Relaxed surfaces of Y2TiSe2N2 (I41/acd)

Miller indices refer to the conventional cell with roughly a = 5.6 Å, c = 30.7 Å. A slab's termination, or an adsorbate's site, needn't be the most stable one. Unless it was free, the lattice is the bulk crystal's, which may come from another functional.

A (001) slab (8 N, 8 Se, 4 Ti and 8 Y atoms), relaxed in r2SCAN:
28
Lattice="5.6253 0 0 0 5.6253 0 0 0 28.3231" pbc="T T F"
Se 0 1.406 7.62
Se 2.813 4.219 7.62
Y 2.813 1.406 8.678
Y 0 4.219 8.678
N 1.667 0.261 10.326
Ti 0 1.406 10.301
N 3.958 2.552 10.326
N 1.145 3.074 10.326
Ti 2.813 4.219 10.301
N 4.48 5.364 10.326
Y 2.813 1.406 12.019
Y 0 4.219 12.019
Se 0 1.406 12.997
Se 2.813 4.219 12.997
Se 2.813 1.406 15.327
Se 0 4.219 15.327
Y 0 1.406 16.304
Y 2.813 4.219 16.304
N 4.48 0.261 17.998
Ti 2.813 1.406 18.022
N 1.145 2.552 17.998
N 3.958 3.074 17.998
Ti 0 4.219 18.022
N 1.667 5.364 17.998
Y 0 1.406 19.645
Y 2.813 4.219 19.645
Se 2.813 1.406 20.703
Se 0 4.219 20.703

A (100) slab (32 N, 32 Se, 16 Ti and 32 Y atoms), relaxed in r2SCAN:
112
Lattice="5.6253 0 0 0 30.7364 0 0 0 26.0336" pbc="T T F"
N 3.285 3.842 7.876
N 2.34 11.526 7.876
N 5.153 19.21 7.876
N 0.473 26.895 7.876
Se 1.377 1.266 8.657
Se 1.381 6.419 8.659
Se 4.244 8.95 8.659
Se 4.249 14.103 8.657
Se 1.436 16.634 8.657
Se 1.431 21.787 8.659
Se 4.194 24.318 8.659
Se 4.189 29.471 8.657
Ti 1.727 3.842 8.821
Ti 3.898 11.526 8.821
Ti 1.086 19.21 8.821
Ti 4.54 26.894 8.821
Y 4.255 2.124 8.875
Y 4.257 5.56 8.874
Y 1.368 9.808 8.874
Y 1.37 13.244 8.875
Y 4.183 17.492 8.875
Y 4.181 20.929 8.874
Y 1.444 25.176 8.874
Y 1.442 28.612 8.875
N 5.371 3.843 9.931
N 0.255 11.525 9.931
N 3.067 19.211 9.931
N 2.558 26.893 9.931
N 2.552 3.84 10.501
N 3.073 11.529 10.501
N 0.261 19.208 10.501
N 5.365 26.897 10.501
Se 4.218 1.164 11.629
Y 1.42 2.141 11.579
Ti 4.354 3.841 11.611
Y 1.416 5.54 11.577
Se 4.213 6.518 11.63
Se 1.412 8.851 11.63
Y 4.209 9.828 11.577
Ti 1.271 11.527 11.611
Y 4.205 13.227 11.579
Se 1.407 14.205 11.629
Se 4.22 16.532 11.629
Y 1.393 17.509 11.579
Ti 4.084 19.21 11.611
Y 1.396 20.908 11.577
Se 4.225 21.886 11.63
Se 1.401 24.219 11.63
Y 4.229 25.197 11.577
Ti 1.542 26.895 11.611
Y 4.233 28.595 11.579
Se 1.405 29.573 11.629
N 0.296 3.84 12.736
N 5.329 11.528 12.736
N 2.516 19.208 12.736
N 3.109 26.897 12.736
N 3.109 3.84 13.298
N 2.516 11.528 13.298
N 5.329 19.208 13.298
N 0.296 26.897 13.298
Se 1.405 1.164 14.404
Ti 1.542 3.841 14.423
Se 1.401 6.518 14.403
Se 4.225 8.851 14.403
Ti 4.084 11.527 14.423
Se 4.22 14.205 14.404
Se 1.407 16.532 14.404
Ti 1.271 19.21 14.423
Se 1.412 21.886 14.403
Se 4.213 24.219 14.403
Ti 4.354 26.895 14.423
Se 4.218 29.573 14.404
Y 4.233 2.141 14.455
Y 4.229 5.54 14.457
Y 1.396 9.828 14.457
Y 1.393 13.227 14.455
Y 4.205 17.509 14.455
Y 4.209 20.908 14.457
Y 1.416 25.197 14.457
Y 1.42 28.595 14.455
N 5.365 3.84 15.532
N 0.261 11.529 15.532
N 3.073 19.208 15.532
N 2.552 26.897 15.532
N 2.558 3.843 16.103
N 3.067 11.525 16.103
N 0.255 19.211 16.103
N 5.371 26.893 16.103
Y 1.442 2.124 17.159
Ti 4.54 3.842 17.213
Y 1.444 5.56 17.16
Y 4.181 9.808 17.16
Ti 1.086 11.526 17.213
Y 4.183 13.244 17.159
Y 1.37 17.492 17.159
Ti 3.898 19.21 17.213
Y 1.368 20.929 17.16
Y 4.257 25.176 17.16
Ti 1.727 26.894 17.213
Y 4.255 28.612 17.159
Se 4.189 1.266 17.377
Se 4.194 6.419 17.375
Se 1.431 8.95 17.375
Se 1.436 14.103 17.377
Se 4.249 16.634 17.377
Se 4.244 21.787 17.375
Se 1.381 24.318 17.375
Se 1.377 29.471 17.377
N 0.473 3.842 18.157
N 5.153 11.526 18.157
N 2.34 19.21 18.157
N 3.285 26.895 18.157

A (211) slab (40 N, 40 Se, 20 Ti and 40 Y atoms), relaxed in r2SCAN:
140
Lattice="12.5786 0 0 3.7736 15.4196 0 0 0 28.1899" pbc="T T F"
Se 4.881 6.445 7.679
Se 4.704 1.628 8.01
Y 5.265 9.705 8.074
Ti 5.173 4.009 8.339
N 7.211 10.934 8.365
Se 15.305 14.362 8.512
N 13.214 11.885 8.644
Y 11.537 2.024 8.697
Y 8.656 12.625 8.736
Se 2.423 9.082 8.803
N 13.319 3.401 8.898
Ti 15.02 11.835 8.899
Se 8.884 6.564 9.047
N 6.77 3.979 9.202
N 4.484 11.352 9.194
Y 8.656 9.478 9.311
Se 8.764 1.382 9.429
Y 2.644 5.963 9.392
N 10.222 11.13 9.352
Ti 8.832 4.056 9.579
Se 6.346 14.282 9.635
Y 2.508 2.363 9.724
N 10.715 3.726 9.845
N 4.005 4.182 9.789
Y 12.419 10.294 9.878
Y 12.791 13.649 9.914
Ti 6.136 11.794 10.006
Se 12.592 6.718 10.267
Ti 12.598 4.197 10.437
Se 6.195 8.821 10.527
Y 6.371 5.809 10.564
Y 6.291 2.298 10.719
N 14.86 12.009 10.787
Se 10.06 14.407 10.783
N 8.08 11.843 10.945
Se 12.617 1.25 11.095
Ti 10.076 11.744 11.202
Y 3.822 13.7 11.177
N 8.521 4.263 11.364
Y 3.745 10.266 11.355
N 1.778 4.116 11.521
N 12.076 11.946 11.502
Y 10.13 6.005 11.718
Se 10.055 9.095 11.711
Se 3.738 6.86 11.77
N 5.371 11.886 11.795
Y 10.105 2.611 12.008
Ti 3.831 4.202 11.984
Se 3.839 1.506 12.146
N 5.76 4.169 12.117
Y 7.526 13.689 12.303
N 11.628 4.337 12.417
Se 13.829 14.669 12.391
Ti 13.809 11.943 12.497
Se 13.823 9.37 12.684
Y 7.477 10.386 12.682
Y 13.76 5.918 12.968
Se 7.589 6.898 12.988
Se 7.522 1.626 13.345
Y 1.288 2.622 13.272
Ti 7.551 4.263 13.253
N 9.794 11.975 13.275
N 3.026 12.053 13.506
Y 11.302 13.731 13.549
Se 5.053 14.702 13.606
Ti 4.977 12.077 13.839
N 3.509 4.319 13.886
Y 11.317 10.341 13.921
Se 5.008 9.403 13.982
N 9.293 4.253 14.12
N 7.059 12.193 14.07
Se 11.344 7.043 14.208
Y 5.035 6.104 14.269
N 12.843 12.127 14.304
Ti 11.376 4.369 14.351
Se 11.299 1.744 14.584
Y 5.05 2.714 14.641
N 13.326 4.392 14.684
Se 8.83 14.819 14.845
N 6.559 4.471 14.915
Ti 8.801 12.182 14.937
Y 15.064 13.824 14.918
Se 8.763 9.548 15.202
Y 2.592 10.528 15.222
Y 8.875 6.059 15.508
Se 2.529 7.076 15.506
Ti 2.543 4.503 15.693
Se 2.523 1.777 15.799
N 4.725 12.109 15.773
Y 8.826 2.756 15.887
Se 12.513 14.94 16.044
N 10.592 12.277 16.073
Ti 12.522 12.243 16.206
Y 6.247 13.834 16.182
N 10.982 4.56 16.394
Se 12.615 9.586 16.42
Se 6.297 7.351 16.479
Y 6.222 10.44 16.472
N 4.276 4.5 16.688
N 14.575 12.33 16.669
Y 12.607 6.18 16.835
N 7.832 12.183 16.826
Y 12.53 2.746 17.013
Ti 6.276 4.702 16.988
Se 3.735 15.195 17.095
N 8.273 4.603 17.245
Se 6.292 2.038 17.407
N 1.492 4.437 17.403
Y 10.061 14.148 17.471
Y 9.982 10.637 17.625
Se 10.157 7.625 17.663
Ti 3.755 12.248 17.753
Se 3.76 9.728 17.923
Ti 10.216 4.651 18.184
Y 3.561 2.797 18.276
Y 3.933 6.152 18.312
N 5.637 12.72 18.345
N 12.347 12.263 18.401
Y 13.844 14.082 18.466
Se 10.006 2.164 18.555
Ti 7.52 12.39 18.611
N 6.13 5.316 18.838
Y 13.708 10.482 18.798
Se 7.588 15.063 18.761
Y 7.696 6.968 18.879
N 11.868 5.093 18.996
N 9.582 12.467 18.988
Se 7.468 9.882 19.143
Ti 1.332 4.611 19.291
N 15.611 13.045 19.292
Se 13.929 7.363 19.387
Y 7.696 3.821 19.454
N 3.138 4.561 19.546
Y 4.815 14.422 19.493
Se 1.047 2.084 19.678
N 9.141 5.512 19.825
Ti 11.179 12.437 19.851
Y 11.087 6.74 20.116
Se 11.648 14.817 20.18
Se 11.472 10.001 20.511

A (101) slab (16 N, 16 Se, 8 Ti and 16 Y atoms), relaxed in r2SCAN:
56
Lattice="5.6253 0 0 -2.8127 15.6235 0 0 0 27.2415" pbc="T T F"
N 3.283 4.241 7.87
Se 1.305 1.518 8.006
Y 4.237 2.391 8.536
Ti 1.722 3.94 8.768
Y 4.293 5.731 9.16
Se 1.439 6.501 9.217
N 2.345 11.54 9.351
Se -1.322 8.889 9.54
N -0.243 3.819 9.891
Y 1.412 9.655 10.025
Ti -1.723 11.357 10.268
N 2.567 3.392 10.361
Y 1.348 13.045 10.634
Se -1.405 13.87 10.622
Se 4.194 0.619 10.891
Y 1.387 1.507 11.026
N 0.261 11.145 11.378
Ti 4.33 3.361 11.503
Y 1.422 4.843 11.791
N 3.082 10.944 11.91
Se 4.219 5.924 12.055
N 0.275 2.917 12.538
Se 1.477 8.194 12.532
Y -1.34 9.081 12.568
Ti 1.293 10.847 13.005
N 3.095 3.11 13.138
Y -1.461 12.398 13.346
Se 1.382 13.448 13.519
Se 1.431 0.15 13.722
Y 4.273 1.2 13.895
N -0.282 10.489 14.103
Ti 1.52 2.751 14.237
Y 4.152 4.517 14.673
Se 1.336 5.404 14.71
N 2.538 10.681 14.704
Se 4.219 7.674 15.187
N -0.269 2.654 15.332
Y 1.391 8.755 15.451
Ti -1.517 10.238 15.738
N 2.551 2.453 15.864
Y 1.426 12.091 16.215
Se -1.382 12.979 16.351
Y 1.465 0.553 16.608
Se 1.405 15.352 16.619
N 0.246 10.206 16.88
Ti 4.536 2.241 16.973
Y 1.401 3.943 17.216
N 3.056 9.78 17.35
Se 4.134 4.709 17.702
N 0.467 2.058 17.891
Se 1.374 7.097 18.024
Y 4.145 7.867 18.082
Ti 1.09 9.658 18.474
Y -1.425 11.207 18.705
Se 1.508 12.08 19.235
N -0.47 9.357 19.371

A (102) slab (32 N, 32 Se, 16 Ti and 32 Y atoms), relaxed in r2SCAN:
112
Lattice="5.6253 0 0 0 32.7308 0 0 0 25.3795" pbc="T T F"
Se 1.298 7.686 7.637
Se 1.52 15.867 7.638
Se 1.515 24.052 7.637
Se 1.292 32.232 7.638
N 3.269 2.185 7.946
N 3.281 10.369 7.949
N 5.169 18.55 7.946
N 5.157 26.735 7.949
Y 4.223 0.258 8.303
Y 4.233 8.442 8.306
Y 4.215 16.624 8.303
Y 4.205 24.808 8.306
Ti 1.708 1.766 8.79
Ti 1.719 9.949 8.79
Ti 1.105 18.131 8.79
Ti 1.093 26.314 8.79
Y 4.267 3.423 9.483
Y 4.28 11.61 9.485
Y 4.171 19.788 9.483
Y 4.158 27.975 9.485
Se 1.395 4.179 9.626
Se 1.418 12.361 9.636
Se 1.417 20.545 9.626
Se 1.394 28.726 9.636
N 5.367 1.424 9.883
N 5.375 9.612 9.889
N 3.071 17.789 9.883
N 3.063 25.978 9.889
N 2.553 1.001 10.297
N 2.56 9.175 10.295
N 0.26 17.366 10.297
N 0.253 25.54 10.295
Se 4.166 6.373 10.368
Se 4.283 14.559 10.369
Se 4.272 22.739 10.368
Se 4.155 30.924 10.369
Y 1.35 7.214 10.602
Y 1.471 15.401 10.603
Y 1.462 23.579 10.602
Y 1.341 31.767 10.603
Ti 4.315 0.782 11.415
Ti 4.317 8.963 11.415
Ti 4.123 17.148 11.415
Ti 4.121 25.328 11.415
Y 1.435 2.177 11.96
Y 1.433 10.354 11.955
Y 1.377 18.543 11.96
Y 1.38 26.72 11.955
N 0.266 0.163 12.374
Se 4.229 3.202 12.379
N 0.267 8.34 12.373
Se 4.219 11.381 12.38
N 2.547 16.528 12.374
Se 4.209 19.567 12.379
N 2.546 24.705 12.373
Se 4.219 27.746 12.38
N 3.079 0.291 13.006
Se 1.416 5.429 13
N 3.079 8.468 13.006
Se 1.407 13.616 13
N 5.359 16.656 13.006
Se 1.396 21.795 13
N 5.359 24.834 13.006
Se 1.406 29.981 13
Y 4.248 6.454 13.42
Y 4.192 14.642 13.424
Y 4.19 22.819 13.42
Y 4.246 31.008 13.424
Ti 1.503 7.849 13.965
Ti 1.308 16.034 13.964
Ti 1.31 24.214 13.965
Ti 1.504 32.399 13.964
Y 4.163 1.417 14.777
Y 4.154 9.595 14.777
Y 4.275 17.783 14.777
Y 4.284 25.961 14.777
Se 1.353 2.258 15.012
Se 1.343 10.438 15.01
Se 1.459 18.623 15.012
Se 1.47 26.803 15.01
N 5.366 7.63 15.083
N 3.065 15.821 15.085
N 3.072 23.996 15.083
N 5.372 32.187 15.085
N 2.554 7.207 15.497
N 0.25 15.384 15.491
N 0.259 23.573 15.497
N 2.563 31.749 15.491
Se 4.207 12.636 15.743
Se 4.231 29.001 15.743
Se 4.208 4.452 15.753
Se 4.23 20.817 15.753
Y 1.454 5.208 15.897
Y 1.345 13.387 15.895
Y 1.359 21.574 15.897
Y 1.468 29.752 15.895
Ti 4.52 6.865 16.589
Ti 3.906 15.048 16.589
Ti 3.918 23.231 16.589
Ti 4.532 31.413 16.589
Y 1.42 0.189 17.073
Y 1.411 8.373 17.076
Y 1.393 16.554 17.073
Y 1.402 24.738 17.076
N 0.456 6.446 17.433
N 2.345 14.627 17.43
N 2.357 22.812 17.433
N 0.468 30.993 17.43
Se 4.11 0.945 17.743
Se 4.105 9.13 17.741
Se 4.328 17.31 17.743
Se 4.333 25.495 17.741

A (103) slab (24 N, 24 Se, 12 Ti and 24 Y atoms), relaxed in r2SCAN:
84
Lattice="5.6253 0 0 -2.8127 17.5323 0 0 0 31.4297" pbc="T T F"
Se -1.373 16.111 7.666
N 3.284 1.223 8.196
Y 1.497 16.811 8.194
Se 1.249 6.738 8.789
Ti 1.723 0.77 9.015
Y 4.177 7.4 9.529
N 3.205 9.353 9.469
N 5.369 0.167 9.976
Y 4.204 2.18 9.962
Se 1.306 3.069 10.113
Se 1.413 14.592 10.054
Ti 1.647 8.805 10.246
N 2.551 0.055 10.545
Y -1.382 15.583 10.664
Y -1.429 10.357 11.165
Se 4.149 5.049 11.256
N -0.321 8.328 11.27
Ti 1.493 16.871 11.399
Se 1.336 11.069 11.458
N 2.49 7.841 11.631
Y 1.342 5.846 11.702
Y 1.352 0.994 12.298
Se -1.472 13.16 12.413
N -2.582 16.453 12.493
Ti 4.257 7.445 12.676
Se 4.174 1.694 12.817
N 0.234 15.921 12.785
Y 1.355 13.884 12.957
Y 1.338 8.793 13.424
N 0.2 6.723 13.575
Se 1.46 3.718 13.863
Ti -1.344 15.524 13.87
Se -1.504 9.693 13.998
Y 4.292 4.634 14.233
N 3.03 6.64 14.154
Y 1.455 16.849 14.584
N 2.511 14.791 14.774
Se 1.276 11.775 15.05
Ti 1.451 6.058 15.134
Se 1.449 0.23 15.169
N -0.313 14.687 15.305
Y -1.515 12.694 15.397
Y 4.11 7.48 16.033
N -0.313 5.487 16.124
Se 4.261 2.412 16.261
Ti 1.451 14.116 16.296
Se 1.276 8.399 16.38
N 2.511 5.383 16.655
Y 1.455 3.325 16.846
Y -1.333 15.54 17.197
N 3.03 13.534 17.276
Se -1.504 10.482 17.431
Ti 4.281 4.65 17.559
Se 1.46 16.456 17.566
N 0.2 13.452 17.854
Y 1.338 11.381 18.005
Y 1.355 6.29 18.473
Se 1.362 0.947 18.613
N 0.234 4.253 18.645
Ti -1.368 12.729 18.753
N 3.044 3.722 18.937
Se 4.154 7.014 19.016
Y 4.165 1.648 19.132
Y 1.342 14.329 19.727
N 2.49 12.333 19.799
Ti 1.493 3.303 20.031
Se 1.336 9.105 19.971
N -0.321 11.846 20.16
Se -1.476 15.125 20.173
Y -1.429 9.817 20.265
Y 4.244 4.591 20.766
N -0.262 2.587 20.885
Ti 1.647 11.369 21.184
Se 1.306 17.105 21.316
Se 1.413 5.582 21.376
Y 1.391 0.462 21.468
N 2.556 2.475 21.453
Y -1.448 12.775 21.901
N 3.205 10.821 21.961
Ti 4.536 1.872 22.415
Se 1.249 13.436 22.641
N 0.471 1.419 23.234
Y 1.497 3.364 23.236
Se 4.252 4.064 23.764
